Relaxed surfaces of PtAg2 (Immm)

Miller indices refer to the conventional cell with roughly a = 2.9 Å, b = 8.6 Å, c = 4.0 Å. A slab's termination, or an adsorbate's site, needn't be the most stable one. Unless it was free, the lattice is the bulk crystal's, which may come from another functional.

A (031) slab (8 Ag and 4 Pt atoms), relaxed in RPBE:
12
Lattice="2.8635 0 0 1.4318 7.6623 0 0 0 21.5982" pbc="T T F"
Ag 2.864 1.718 7.193
Ag 2.864 6.692 7.193
Pt 1.432 4.187 7.297
Pt 2.864 0.014 9.524
Ag 2.864 5.12 9.62
Ag 1.432 2.56 9.663
Ag 1.432 0.896 11.935
Ag 1.432 5.999 11.978
Pt 2.864 3.443 12.074
Pt 2.864 6.932 14.301
Ag 2.864 1.738 14.405
Ag 1.432 4.427 14.405

A (031) slab with O2H added as an adsorbate (24 Ag, 1 H, 2 O and 12 Pt atoms), relaxed in RPBE with the first 18 atoms held:
39
Lattice="-8.5906 0 0 -4.2953 -7.6623 0 0 0 21.5982" pbc="T T F"
Ag -10.022 -5.944 5.943
Ag -7.159 -5.944 5.943
Ag -4.295 -5.944 5.943
Ag -7.159 -0.97 5.943
Ag -4.295 -0.97 5.943
Ag -1.432 -0.97 5.943
Pt -8.591 -3.476 6.047
Pt -5.727 -3.476 6.047
Pt -2.864 -3.476 6.047
Pt -10.022 -7.649 8.274
Pt -7.159 -7.649 8.274
Pt -4.295 -7.649 8.274
Ag -8.591 -5.102 8.413
Ag -5.727 -5.102 8.413
Ag -2.864 -5.102 8.413
Ag -7.159 -2.543 8.37
Ag -4.295 -2.543 8.37
Ag -1.432 -2.543 8.37
Ag -11.451 -6.762 10.674
Ag -8.589 -6.759 10.677
Ag -5.73 -6.782 10.697
Ag -8.605 -1.653 10.749
Ag -5.73 -1.674 10.706
Pt -10.022 -4.212 10.82
Pt -7.157 -4.217 10.812
Pt -4.298 -4.214 10.805
Ag -2.848 -1.657 10.754
Pt -7.123 -0.727 13.042
Pt -4.331 -0.732 13.037
Ag -7.178 -5.899 13.15
Ag -4.274 -5.915 13.126
Ag -2.876 -3.258 13.143
Ag -8.58 -3.244 13.143
Ag -5.727 -3.243 13.144
Ag -10.021 -5.919 13.167
Pt -1.45 -0.727 13.206
O -1.341 -0.628 15.208
O -6.494 -7.268 15.801
H -3.044 -0.095 15.89
